Relaxed structures from a DFT study of Zn on In's site in InGaZnO4 (P2/m)

They can include metastable forms and reference structures, such as a clean host or a free molecule. Learned potentials proposed many of the starting structures, and made any amorphous part.

A periodic cell (Ga24In23O96Zn25, charge +1, net moment 2 μB), relaxed in HSE06:
168
Lattice="-9.4983 3.2922 -8.6329 -2.0037 -9.8765 8.6329 -7.7547 6.5843 8.6329" pbc="T T T"
O -11.453 4.951 -5.435
O -8.603 3.298 -5.325
In -10.526 0.015 -4.341
In -7.637 1.648 -4.329
In -10.529 3.276 -4.349
O -12.505 3.256 -3.379
O -6.647 0 -3.325
O -9.556 -1.631 -3.185
O -9.569 1.644 -3.196
Zn -6.69 -0.004 -1.359
Zn -12.47 3.279 -1.351
Zn -12.465 0.005 -1.346
Ga -9.563 1.638 -1.253
Ga -3.8 1.655 -1.276
Zn -6.699 3.279 -1.322
Ga -9.567 4.928 -1.253
Zn -12.443 6.594 -1.311
Ga -9.546 -1.641 -1.238
Ga -15.306 8.235 -1.239
O -10.493 -0.005 -1.072
O -10.499 3.279 -1.082
O -10.451 -3.285 -1.029
O -4.71 0.003 -1.007
O -13.457 4.932 -0.957
O -7.692 -1.641 -0.891
O -13.466 1.642 -0.933
O -7.714 1.618 -0.916
O -9.526 -4.926 0.945
O -9.526 -1.628 0.937
O -3.775 -1.641 0.935
O -9.543 1.641 0.919
O -15.293 4.932 0.911
O -9.553 4.918 0.914
O -15.299 8.229 0.923
O -12.54 -3.285 1.038
O -12.545 -0.001 1.037
O -1.039 0.008 1.044
O -3.798 1.651 0.973
O -12.547 3.288 1.036
O -6.793 3.288 1.04
O -12.547 6.581 1.031
O -6.74 -3.281 1.128
O -6.742 0.003 1.118
Zn -4.779 -3.28 1.238
Zn -4.78 -0.003 1.235
Ga -13.461 1.643 1.235
Ga -13.453 4.934 1.233
Zn -10.555 -6.576 1.32
Ga -7.688 -4.934 1.269
Zn -10.555 -3.281 1.33
Ga -13.452 -1.642 1.253
Ga -7.688 -1.639 1.28
Ga -1.934 -1.644 1.284
Zn -10.572 0.003 1.335
Ga -7.7 1.648 1.258
Zn -10.574 3.283 1.325
Zn -16.31 6.58 1.317
O -7.686 -4.921 3.212
O -13.458 -1.642 3.195
O -7.696 -1.643 3.218
O -1.939 -1.647 3.195
O -13.456 1.645 3.184
O -7.691 1.631 3.202
O -13.458 4.939 3.177
O -7.706 4.936 3.188
O -13.458 8.232 3.182
O -10.606 -3.286 3.318
O -4.786 -3.251 3.312
O -10.608 0.003 3.319
O -4.785 -0.043 3.308
O -16.355 3.294 3.311
O -10.603 3.289 3.311
O -4.857 3.304 3.313
O -16.361 6.585 3.305
O -10.603 6.573 3.305
In -6.762 -6.588 4.312
In -3.866 -4.985 4.327
In -9.64 -4.941 4.325
In -12.502 -3.286 4.324
In -15.383 -1.63 4.328
In -9.638 -1.644 4.334
In -12.51 0.003 4.316
In -15.379 1.65 4.31
In -9.628 1.645 4.321
In -3.87 1.693 4.318
In -12.509 3.295 4.289
In -6.759 3.296 4.319
In -15.389 4.945 4.302
In -9.627 4.934 4.319
In -12.509 6.583 4.285
In -6.76 -3.28 4.369
Zn -3.858 -1.649 4.354
In -6.757 -0.014 4.366
O -8.658 -6.594 5.322
O -2.892 -6.607 5.334
O -14.402 -3.275 5.33
O -8.673 -3.296 5.336
O -3.001 -3.259 5.259
O -14.404 0.015 5.331
O -8.668 0.002 5.338
O -14.4 3.305 5.312
O -8.657 3.288 5.326
O -5.81 -8.242 5.432
O -11.586 -4.956 5.434
O -5.795 -4.937 5.426
O -5.786 -1.649 5.409
O -5.796 1.639 5.421
O -11.568 1.658 5.439
O -11.57 4.939 5.439
O -11.565 -1.638 5.451
O -17.292 1.648 5.455
Zn -2.936 -6.589 7.327
Zn -8.706 -3.302 7.327
Zn -14.446 0.016 7.32
Zn -8.701 -0.001 7.329
Zn -14.442 3.305 7.277
Zn -8.697 3.291 7.32
Zn -8.691 6.589 7.319
Ga -5.801 -4.937 7.386
Ga -11.558 -1.647 7.397
Ga -5.803 -1.65 7.352
Ga -11.557 1.642 7.363
Ga -5.804 1.644 7.382
Ga -17.293 1.655 7.403
Ga -11.539 4.941 7.363
O -6.713 -6.588 7.585
O -12.466 -3.294 7.591
O -6.714 -3.293 7.56
O -18.21 0.013 7.6
O -12.463 0.009 7.61
O -6.712 -0.004 7.559
O -12.463 3.295 7.632
O -6.713 3.289 7.577
O -3.977 -8.229 7.717
O -9.728 -4.955 7.695
O -3.958 -4.936 7.676
O -15.465 -1.632 7.707
O -9.718 -1.648 7.712
O -9.731 1.648 7.718
O -15.445 1.679 7.735
O -9.712 4.941 7.698
O -5.791 -4.934 9.546
O -11.547 -1.653 9.569
O -5.802 -1.649 9.554
O -11.549 1.651 9.62
O -8.796 -3.303 9.665
O -14.545 0.003 9.687
O -8.792 0 9.673
O -8.794 3.289 9.674
Ga -3.951 -8.224 9.882
Ga -9.715 -4.945 9.874
Zn -12.567 -3.304 9.946
Ga -9.703 -1.651 9.877
Ga -15.46 -1.645 9.868
Ga -9.7 1.644 9.889
Zn -6.819 -6.569 9.955
Zn -6.816 -3.291 9.956
Zn -12.566 -0.01 9.956
Zn -6.812 -0.006 9.953
O -9.697 -1.649 11.825
O -9.701 1.635 11.84
O -6.859 -3.29 11.945
O -12.608 -0.009 11.95
In -11.626 -1.662 12.941
In -8.756 -3.292 12.955
In -8.745 -0.005 12.963
O -10.657 -3.296 13.959
O -7.812 -4.936 14.078

A periodic cell (Ga24In23O96Zn25, net moment 1 μB), relaxed in HSE06:
168
Lattice="-9.4983 3.2922 -8.6329 -2.0037 -9.8765 8.6329 -7.7547 6.5843 8.6329" pbc="T T T"
O -11.456 4.927 -5.439
O -8.591 3.297 -5.328
In -10.518 0.033 -4.346
In -7.622 1.649 -4.323
In -10.516 3.263 -4.348
O -6.647 0.004 -3.315
O -12.451 3.187 -3.348
O -9.57 -1.623 -3.196
O -9.545 1.647 -3.195
Zn -12.464 0.026 -1.346
Zn -6.685 -0.001 -1.328
Ga -9.557 1.643 -1.254
Ga -3.804 1.646 -1.258
Zn -12.462 3.259 -1.347
Zn -6.694 3.287 -1.325
Ga -9.564 4.928 -1.252
Zn -12.444 6.576 -1.319
Ga -9.558 -1.639 -1.249
Ga -15.299 8.23 -1.246
O -10.488 0.004 -1.059
O -4.708 0.005 -1.056
O -10.487 3.282 -1.06
O -10.462 -3.288 -1.045
O -13.452 4.916 -0.955
O -7.713 -1.641 -0.928
O -13.485 1.643 -0.891
O -7.714 1.638 -0.926
O -9.532 -4.927 0.934
O -9.54 -1.638 0.925
O -3.77 -1.642 0.891
O -9.541 1.642 0.927
O -15.281 4.94 0.924
O -9.552 4.927 0.925
O -15.291 8.232 0.921
O -12.545 -3.29 1.042
O -1.029 0.013 1.021
O -3.798 1.63 0.951
O -6.793 3.289 1.045
O -12.544 6.579 1.033
O -6.767 -3.282 1.06
O -12.546 -0.004 1.056
O -6.767 -0.003 1.058
O -12.544 3.288 1.053
Ga -13.467 1.643 1.241
Ga -7.697 1.639 1.249
Zn -10.552 -6.577 1.318
Ga -7.69 -4.928 1.251
Zn -10.56 -3.286 1.324
Zn -4.792 -3.259 1.347
Ga -13.45 -1.645 1.258
Ga -7.698 -1.643 1.254
Ga -1.932 -1.642 1.254
Zn -10.569 0.001 1.328
Zn -4.791 -0.025 1.347
Zn -10.569 3.283 1.33
Ga -13.446 4.932 1.254
Zn -16.306 6.583 1.319
O -7.682 -4.915 3.198
O -13.457 -1.657 3.202
O -7.709 -1.646 3.195
O -1.912 -1.643 3.162
O -13.456 1.645 3.193
O -7.685 1.623 3.196
O -13.45 4.942 3.195
O -7.705 4.932 3.195
O -13.446 8.234 3.186
O -10.611 -3.293 3.314
O -4.803 -3.188 3.348
O -4.802 -0.104 3.347
O -10.607 -0.003 3.315
O -16.36 3.3 3.311
O -10.6 3.289 3.317
O -4.852 3.264 3.315
O -16.35 6.587 3.305
O -10.6 6.59 3.312
In -6.751 -6.572 4.309
In -9.629 -4.938 4.316
In -3.878 -4.902 4.316
In -12.507 -3.304 4.324
In -6.738 -3.263 4.348
In -15.383 -1.661 4.322
In -9.632 -1.648 4.323
Zn -3.878 -1.646 4.316
In -12.509 -0.003 4.316
In -6.737 -0.033 4.346
In -15.383 1.644 4.306
In -9.623 1.64 4.317
In -3.878 1.61 4.317
In -12.505 3.292 4.316
In -6.753 3.28 4.317
In -15.386 4.945 4.316
In -9.627 4.94 4.327
In -12.5 6.587 4.317
O -8.648 -6.583 5.318
O -2.904 -6.556 5.318
O -14.41 -3.322 5.322
O -8.663 -3.296 5.327
O -2.954 -3.187 5.286
O -14.409 -0.005 5.321
O -8.659 -0.002 5.328
O -14.41 3.295 5.315
O -8.649 3.284 5.322
O -5.802 -8.219 5.431
O -11.577 -4.961 5.435
O -5.799 -4.926 5.439
O -11.563 -1.649 5.447
O -11.56 1.643 5.438
O -5.799 1.628 5.436
O -17.305 1.653 5.438
O -11.554 4.94 5.44
O -5.844 -1.648 5.47
Zn -2.945 -6.576 7.308
Zn -8.706 -3.299 7.315
Zn -14.447 0.006 7.309
Zn -8.703 0.001 7.314
Zn -14.441 3.301 7.303
Zn -8.691 3.288 7.315
Zn -8.689 6.594 7.313
Ga -5.804 -4.938 7.391
Ga -11.56 -1.646 7.392
Ga -5.825 -1.649 7.378
Ga -5.8 1.638 7.39
Ga -17.299 1.653 7.385
Ga -11.564 1.653 7.379
Ga -11.543 4.942 7.392
O -6.714 -6.586 7.591
O -12.466 -3.296 7.588
O -6.727 -3.305 7.611
O -18.205 0.006 7.585
O -12.465 0.006 7.6
O -6.726 0.006 7.611
O -12.466 3.297 7.58
O -6.705 3.287 7.58
O -3.972 -8.219 7.703
O -9.726 -4.949 7.699
O -3.958 -4.921 7.681
O -15.459 -1.647 7.698
O -9.718 -1.647 7.712
O -9.728 1.645 7.709
O -15.457 1.658 7.708
O -9.697 4.942 7.682
O -5.788 -4.95 9.563
O -11.554 -1.645 9.567
O -5.814 -1.65 9.584
O -11.557 1.669 9.588
O -8.808 -3.298 9.681
O -14.547 0.004 9.678
O -8.806 0.006 9.685
O -8.785 3.287 9.655
Ga -3.956 -8.231 9.875
Ga -9.714 -4.945 9.88
Ga -15.453 -1.646 9.873
Ga -9.71 -1.645 9.879
Ga -9.711 1.654 9.876
Zn -6.815 -6.592 9.957
Zn -12.566 -3.297 9.956
Zn -6.822 -3.302 9.952
Zn -12.566 0.009 9.952
Zn -6.82 0.005 9.95
O -9.705 -1.639 11.827
O -9.712 1.665 11.83
O -6.86 -3.306 11.946
O -12.603 0.03 11.944
In -8.757 -3.292 12.949
In -11.63 -1.63 12.943
In -8.758 0.013 12.948
O -10.655 -3.278 13.953
O -7.809 -4.945 14.072

A periodic cell (Ga24In23O96Zn25, charge -1), relaxed in HSE06:
168
Lattice="-9.4983 3.2922 -8.6329 -2.0037 -9.8765 8.6329 -7.7547 6.5843 8.6329" pbc="T T T"
O -11.447 4.937 -5.441
O -8.599 3.301 -5.321
In -10.514 0.004 -4.319
In -7.623 1.656 -4.318
In -10.501 3.292 -4.317
O -6.65 0.008 -3.314
O -12.403 3.283 -3.313
O -9.564 -1.641 -3.195
O -9.555 1.647 -3.192
Zn -12.446 0.002 -1.318
Zn -6.695 0.003 -1.319
Ga -3.803 1.65 -1.252
Zn -12.445 3.288 -1.327
Zn -6.691 3.298 -1.324
Ga -9.545 4.939 -1.252
Zn -12.442 6.581 -1.328
Ga -15.305 8.229 -1.252
Ga -9.553 -1.644 -1.244
Ga -9.554 1.647 -1.247
O -10.468 -3.291 -1.053
O -7.715 -1.639 -0.959
O -10.464 0.004 -1.042
O -4.71 0.002 -1.049
O -10.461 3.295 -1.042
O -13.464 1.647 -0.911
O -7.714 1.653 -0.932
O -13.462 4.936 -0.929
O -9.541 -4.939 0.91
O -3.799 -1.656 0.922
O -9.539 -1.649 0.914
O -9.542 1.645 0.934
O -3.789 1.639 0.931
O -15.292 4.946 0.937
O -9.543 4.938 0.932
O -15.294 8.233 0.928
O -12.541 -3.296 1.041
O -6.796 -3.293 0.993
O -6.79 -0.001 1.023
O -1.042 -0.002 1.041
O -12.539 3.296 1.05
O -6.794 3.29 1.048
O -12.542 6.586 1.043
O -12.538 0 1.052
Ga -13.453 -1.648 1.243
Ga -13.452 1.647 1.248
Zn -10.56 -6.58 1.326
Ga -7.7 -4.935 1.271
Zn -10.56 -3.294 1.317
Ga -7.698 -1.651 1.277
Ga -1.958 -1.647 1.252
Zn -10.557 -0.006 1.329
Zn -4.812 -0.005 1.323
Ga -7.7 1.642 1.251
Zn -10.56 3.292 1.327
Ga -13.452 4.94 1.251
Zn -16.314 6.588 1.327
Zn -4.832 -3.291 1.38
O -7.704 -4.944 3.176
O -13.441 -1.651 3.194
O -7.699 -1.642 3.181
O -1.961 -1.645 3.192
O -13.442 1.645 3.199
O -7.697 1.635 3.193
O -13.452 4.943 3.196
O -7.704 4.93 3.194
O -13.451 8.241 3.188
O -10.605 -3.294 3.301
O -4.9 -3.289 3.336
O -10.592 -0.013 3.315
O -4.852 0.003 3.305
O -16.362 3.299 3.316
O -10.603 3.289 3.316
O -4.853 3.285 3.313
O -16.36 6.59 3.315
O -10.605 6.587 3.309
In -6.755 -6.534 4.313
In -9.585 -4.918 4.303
In -3.927 -4.914 4.325
In -12.491 -3.296 4.318
Zn -6.754 -3.292 4.315
In -9.58 -1.67 4.307
In -3.923 -1.666 4.328
In -15.376 -1.65 4.306
In -6.752 -0.05 4.319
In -12.49 -0.009 4.319
In -15.38 1.646 4.316
In -9.622 1.635 4.317
In -3.88 1.636 4.317
In -12.503 3.293 4.326
In -6.753 3.278 4.316
In -15.385 4.942 4.326
In -9.629 4.938 4.316
In -12.505 6.599 4.315
O -8.655 -6.587 5.326
O -2.915 -6.571 5.317
O -14.4 -3.298 5.317
O -8.607 -3.295 5.296
O -2.902 -3.29 5.331
O -14.398 -0.007 5.316
O -8.651 0.001 5.331
O -14.406 3.293 5.32
O -8.653 3.29 5.322
O -5.81 -8.219 5.439
O -11.546 -4.94 5.44
O -11.54 -1.654 5.442
O -17.318 1.647 5.433
O -11.549 1.642 5.441
O -5.807 1.636 5.444
O -11.554 4.947 5.438
O -5.807 -4.942 5.451
O -5.803 -1.64 5.455
Zn -2.95 -6.578 7.302
Zn -8.675 -3.293 7.252
Zn -14.447 -0.002 7.31
Zn -8.695 -0.003 7.313
Zn -14.451 3.292 7.325
Zn -8.697 3.291 7.311
Zn -8.698 6.584 7.305
Ga -5.809 -4.933 7.355
Ga -11.547 -1.649 7.382
Ga -5.807 -1.649 7.36
Ga -17.308 1.645 7.384
Ga -11.558 1.65 7.391
Ga -5.807 1.641 7.385
Ga -11.559 4.936 7.39
O -6.717 -6.583 7.609
O -12.465 -3.294 7.589
O -6.711 -3.291 7.639
O -18.221 -0.004 7.582
O -12.46 -0.003 7.583
O -6.717 0 7.614
O -12.465 3.293 7.561
O -6.716 3.29 7.589
O -3.965 -8.229 7.698
O -9.708 -4.928 7.71
O -3.968 -4.935 7.718
O -15.468 -1.653 7.695
O -9.705 -1.657 7.71
O -15.47 1.638 7.674
O -9.715 1.645 7.707
O -9.715 4.939 7.699
O -5.792 -4.946 9.591
O -11.547 -1.645 9.558
O -5.792 -1.638 9.592
O -11.557 1.658 9.554
O -8.797 -3.293 9.704
O -14.545 0 9.651
O -8.802 0.004 9.682
O -8.797 3.294 9.675
Ga -3.954 -8.232 9.879
Ga -9.702 -4.936 9.875
Zn -6.81 -3.292 9.939
Ga -15.455 -1.641 9.879
Ga -9.704 -1.649 9.873
Ga -9.715 1.649 9.882
Zn -6.812 -6.587 9.951
Zn -12.564 -3.29 9.953
Zn -12.567 0.004 9.951
Zn -6.815 0.002 9.955
O -9.713 -1.641 11.824
O -9.722 1.654 11.823
O -6.855 -3.292 11.945
O -12.61 -0.001 11.933
In -8.759 -3.292 12.938
In -11.64 -1.635 12.947
In -8.771 0.009 12.946
O -10.659 -3.288 13.948
O -7.81 -4.943 14.069

A periodic cell (Ga24In23O96Zn25, charge +1, net moment 2 μB), relaxed in DD-r2SCAN (24.7% exact exchange):
168
Lattice="-9.4467 3.2725 -8.5453 -1.9887 -9.8174 8.5453 -7.7065 6.545 8.5453" pbc="T T T"
O -11.392 4.924 -5.38
O -8.568 3.275 -5.268
In -10.474 0.01 -4.282
In -7.601 1.637 -4.282
In -10.48 3.257 -4.29
O -6.612 -0.001 -3.291
O -12.429 3.253 -3.341
O -9.517 1.632 -3.152
O -9.497 -1.626 -3.143
Zn -12.381 -0.003 -1.335
Zn -6.652 -0.007 -1.343
Ga -3.778 1.647 -1.263
Zn -12.386 3.265 -1.344
Zn -6.657 3.257 -1.298
Zn -12.368 6.558 -1.282
Ga -9.485 -1.633 -1.212
Ga -9.504 1.627 -1.223
Ga -9.51 4.899 -1.227
Ga -15.222 8.185 -1.218
O -10.387 -3.267 -1.009
O -10.42 -0.009 -1.04
O -4.681 0.002 -1.005
O -10.428 3.259 -1.049
O -7.641 -1.634 -0.875
O -13.376 1.631 -0.925
O -7.664 1.604 -0.902
O -13.38 4.905 -0.94
O -9.47 -4.903 0.94
O -9.462 -1.627 0.937
O -3.754 -1.633 0.918
O -9.479 1.629 0.919
O -15.209 4.899 0.898
O -9.49 4.894 0.911
O -15.213 8.177 0.917
O -12.468 -3.27 1.026
O -12.47 -0.004 1.029
O -1.039 0.002 1.038
O -3.777 1.64 0.965
O -12.474 3.269 1.029
O -6.75 3.266 1.03
O -12.475 6.545 1.02
O -6.696 -3.264 1.128
O -6.698 0 1.116
Zn -4.754 -3.261 1.178
Ga -13.372 -1.633 1.229
Zn -4.755 -0.005 1.172
Ga -13.376 1.632 1.21
Ga -7.649 1.635 1.244
Ga -13.375 4.904 1.207
Zn -10.501 -6.54 1.305
Ga -7.642 -4.905 1.255
Zn -10.495 -3.266 1.311
Ga -7.636 -1.632 1.27
Ga -1.93 -1.636 1.273
Zn -10.509 -0.002 1.306
Zn -10.511 3.264 1.292
Zn -16.222 6.538 1.298
O -13.381 1.634 3.145
O -13.385 4.912 3.136
O -13.383 8.185 3.148
O -7.647 -4.893 3.183
O -13.382 -1.635 3.157
O -7.653 -1.634 3.196
O -1.956 -1.641 3.173
O -4.797 -0.022 3.245
O -7.643 1.62 3.172
O -7.655 4.908 3.153
O -10.545 -3.27 3.283
O -4.792 -3.249 3.255
O -10.545 0.001 3.278
O -16.261 3.271 3.273
O -10.539 3.271 3.267
O -4.824 3.284 3.281
O -16.277 6.546 3.27
O -10.541 6.535 3.265
In -12.436 3.276 4.231
In -12.437 6.544 4.236
In -6.722 -6.549 4.268
In -3.834 -4.964 4.297
In -9.589 -4.915 4.287
In -12.429 -3.266 4.282
In -6.734 -3.263 4.336
In -15.291 -1.619 4.287
In -9.588 -1.635 4.291
In -12.438 0.003 4.263
In -6.731 -0.013 4.335
In -15.287 1.64 4.268
In -9.574 1.636 4.27
In -3.839 1.689 4.289
In -6.716 3.276 4.277
In -15.301 4.916 4.254
In -9.569 4.904 4.269
Zn -3.801 -1.643 4.377
O -2.973 -3.261 5.214
O -8.608 -6.556 5.274
O -2.87 -6.581 5.29
O -8.628 -3.275 5.292
O -14.313 -3.246 5.289
O -5.706 -1.639 5.334
O -14.316 0.017 5.282
O -8.624 0.002 5.293
O -14.313 3.287 5.256
O -8.605 3.267 5.272
O -5.775 -8.194 5.376
O -11.518 -4.924 5.389
O -5.757 -4.906 5.373
O -11.5 -1.626 5.399
O -17.187 1.635 5.407
O -11.5 1.649 5.379
O -5.756 1.626 5.37
O -11.503 4.908 5.377
Zn -14.355 3.285 7.204
Zn -2.911 -6.555 7.268
Ga -5.764 -4.907 7.318
Zn -8.649 -3.281 7.268
Ga -11.491 -1.636 7.329
Ga -5.751 -1.64 7.284
Zn -14.358 0.017 7.255
Zn -8.646 0 7.27
Ga -17.19 1.643 7.339
Ga -11.487 1.629 7.283
Ga -5.768 1.632 7.315
Zn -8.643 3.27 7.25
Ga -11.466 4.91 7.282
Zn -8.637 6.547 7.251
O -6.668 -6.548 7.509
O -12.389 -3.273 7.523
O -6.665 -3.267 7.465
O -18.104 0.012 7.529
O -12.387 0.011 7.538
O -6.664 -0.012 7.465
O -12.386 3.273 7.547
O -6.672 3.267 7.502
O -3.953 -8.185 7.641
O -9.665 -4.927 7.621
O -3.932 -4.912 7.605
O -15.376 -1.618 7.632
O -9.662 -1.638 7.635
O -9.676 1.639 7.64
O -9.653 4.91 7.613
O -15.353 1.672 7.661
O -5.756 -4.9 9.446
O -5.761 -1.64 9.447
O -11.474 -1.639 9.477
O -11.478 1.643 9.529
O -8.736 -3.281 9.56
O -14.457 0.005 9.59
O -8.735 0.001 9.565
O -8.746 3.271 9.578
Ga -3.925 -8.178 9.78
Ga -9.648 -4.915 9.768
Zn -12.491 -3.282 9.835
Ga -15.368 -1.633 9.764
Ga -9.639 -1.64 9.772
Zn -6.77 -0.01 9.848
Ga -9.64 1.634 9.787
Zn -6.775 -6.529 9.851
Zn -6.772 -3.268 9.852
Zn -12.491 -0.008 9.851
O -9.632 -1.64 11.702
O -9.639 1.617 11.72
O -6.814 -3.269 11.822
O -12.529 -0.008 11.83
In -8.699 -3.273 12.827
In -11.553 -1.655 12.806
In -8.687 -0.009 12.838
O -10.59 -3.279 13.819
O -7.761 -4.907 13.941

A periodic cell (Ga24In23O96Zn25, net moment 1 μB), relaxed in DD-r2SCAN (24.7% exact exchange):
168
Lattice="-9.4467 3.2725 -8.5453 -1.9887 -9.8174 8.5453 -7.7065 6.545 8.5453" pbc="T T T"
O -11.392 4.895 -5.385
O -8.544 3.276 -5.277
In -10.459 0.034 -4.301
In -7.579 1.638 -4.279
In -10.457 3.242 -4.303
O -6.61 0.004 -3.277
O -12.384 3.158 -3.312
O -9.518 -1.612 -3.16
O -9.492 1.637 -3.159
Zn -12.391 0.027 -1.324
Zn -6.645 -0.001 -1.305
Zn -12.389 3.237 -1.326
Zn -6.654 3.267 -1.302
Zn -12.37 6.535 -1.297
Ga -9.505 -1.628 -1.23
Ga -9.504 1.633 -1.233
Ga -3.785 1.635 -1.238
Ga -9.512 4.897 -1.232
Ga -15.213 8.18 -1.227
O -10.401 -3.269 -1.03
O -10.428 0.004 -1.043
O -4.681 0.004 -1.043
O -10.428 3.262 -1.045
O -7.671 -1.631 -0.918
O -13.409 1.632 -0.879
O -7.671 1.628 -0.916
O -13.375 4.884 -0.946
O -9.475 -4.898 0.926
O -9.484 -1.628 0.917
O -3.745 -1.633 0.88
O -9.483 1.631 0.919
O -3.775 1.618 0.943
O -15.191 4.91 0.916
O -9.495 4.896 0.917
O -15.201 8.182 0.913
O -12.472 -3.271 1.029
O -6.727 -3.262 1.046
O -12.474 -0.004 1.044
O -6.726 -0.004 1.044
O -1.022 0.013 1.008
O -12.471 3.267 1.041
O -6.753 3.269 1.031
O -12.471 6.539 1.019
Ga -7.643 -4.898 1.233
Ga -13.37 -1.636 1.239
Ga -7.651 -1.633 1.234
Ga -1.918 -1.633 1.233
Ga -13.387 1.633 1.225
Ga -7.649 1.628 1.231
Ga -13.365 4.901 1.235
Zn -10.492 -6.538 1.297
Zn -10.501 -3.267 1.303
Zn -4.765 -3.237 1.327
Zn -10.51 0.001 1.306
Zn -4.764 -0.028 1.326
Zn -10.509 3.262 1.308
Zn -16.213 6.543 1.298
O -1.9 -1.634 3.126
O -7.634 -4.885 3.163
O -13.377 -1.648 3.167
O -7.663 -1.637 3.16
O -13.377 1.634 3.159
O -7.636 1.612 3.161
O -13.37 4.912 3.16
O -7.658 4.902 3.16
O -13.366 8.185 3.151
O -10.548 -3.274 3.278
O -4.771 -3.158 3.313
O -4.77 -0.115 3.312
O -10.544 -0.004 3.278
O -4.822 3.241 3.278
O -16.265 3.281 3.275
O -10.536 3.269 3.281
O -16.255 6.548 3.269
O -10.537 6.551 3.275
In -6.71 -6.533 4.266
In -9.572 -4.909 4.273
In -3.854 -4.87 4.273
In -12.434 -3.285 4.281
In -6.697 -3.242 4.304
In -15.292 -1.654 4.279
In -9.575 -1.639 4.28
Zn -3.854 -1.636 4.273
In -12.435 -0.003 4.273
In -6.696 -0.034 4.302
In -15.292 1.634 4.263
In -9.566 1.629 4.273
In -3.854 1.597 4.273
In -12.43 3.272 4.273
In -6.711 3.259 4.274
In -15.295 4.915 4.273
In -9.569 4.911 4.284
In -12.426 6.548 4.274
O -2.938 -3.158 5.235
O -8.595 -6.544 5.269
O -2.886 -6.514 5.268
O -14.325 -3.306 5.272
O -8.611 -3.277 5.278
O -14.324 -0.007 5.271
O -8.606 -0.003 5.278
O -14.325 3.275 5.266
O -8.596 3.264 5.272
O -5.766 -8.169 5.379
O -11.509 -4.933 5.383
O -5.763 -4.895 5.386
O -11.495 -1.64 5.396
O -5.807 -1.639 5.42
O -17.203 1.643 5.387
O -11.491 1.633 5.386
O -5.762 1.616 5.384
O -11.484 4.91 5.387
Zn -2.924 -6.537 7.244
Zn -8.651 -3.28 7.25
Zn -14.359 0.005 7.244
Zn -8.648 0.001 7.248
Zn -14.352 3.282 7.238
Zn -8.635 3.266 7.249
Zn -8.633 6.555 7.247
Ga -5.768 -4.908 7.322
Ga -11.492 -1.636 7.324
Ga -5.79 -1.64 7.313
Ga -17.197 1.643 7.317
Ga -11.496 1.644 7.311
Ga -5.764 1.627 7.321
Ga -11.474 4.912 7.322
O -6.671 -6.547 7.518
O -12.39 -3.277 7.515
O -6.685 -3.286 7.539
O -18.096 0.006 7.511
O -12.39 0.006 7.527
O -6.684 0.005 7.538
O -12.39 3.277 7.506
O -6.661 3.266 7.506
O -3.947 -8.169 7.624
O -9.669 -4.92 7.621
O -3.933 -4.891 7.604
O -15.368 -1.638 7.62
O -9.66 -1.638 7.633
O -15.366 1.648 7.63
O -9.671 1.635 7.63
O -9.638 4.912 7.603
O -5.75 -4.921 9.468
O -11.482 -1.635 9.472
O -5.777 -1.64 9.489
O -11.486 1.661 9.492
O -8.754 -3.279 9.58
O -14.46 0.004 9.576
O -8.753 0.006 9.586
O -8.73 3.267 9.554
Ga -3.928 -8.182 9.769
Zn -6.773 -6.553 9.848
Ga -9.653 -4.916 9.775
Zn -12.491 -3.278 9.848
Zn -6.781 -3.283 9.845
Ga -15.358 -1.637 9.767
Ga -9.648 -1.635 9.774
Zn -12.491 0.009 9.843
Zn -6.779 0.006 9.843
Ga -9.65 1.645 9.771
O -9.644 -1.629 11.705
O -9.652 1.656 11.708
O -6.815 -3.287 11.822
O -12.524 0.033 11.82
In -8.702 -3.273 12.819
In -11.558 -1.619 12.813
In -8.703 0.013 12.818
O -10.588 -3.258 13.815
O -7.759 -4.917 13.932
